Relaxed structures: Ni3Sn2 with Au on 4 of 12 Ni sites and Zn on 4 of 8 Sn sites

The cell and atoms relaxed within their starting symmetry. The learned potential PET-MAD chose the sites of any additives.

The crystal (Au4Ni8Sn4Zn4), relaxed in r2SCAN:
{"group": "Pc", "cell": {"a": 5.227, "b": 8.211, "c": 7.162, "beta": 90.19}, "sites": [["Au", "2a", 0.9834, 0.3774, 0.752], ["Au", "2a", 0.9843, 0.1333, 0.2486], ["Ni", "2a", 0.2424, 0.3756, 0.408], ["Ni", "2a", 0.4946, 0.3722, 0.736], ["Ni", "2a", 0.5005, 0.1232, 0.2628], ["Ni", "2a", 0.757, 0.1256, 0.5919], ["Sn", "2a", 0.273, 0.1125, 0.5947], ["Sn", "2a", 0.3366, 0.3605, 0.068], ["Zn", "2a", 0.7025, 0.1347, 0.9278], ["Zn", "2a", 0.7257, 0.3852, 0.4105]]}
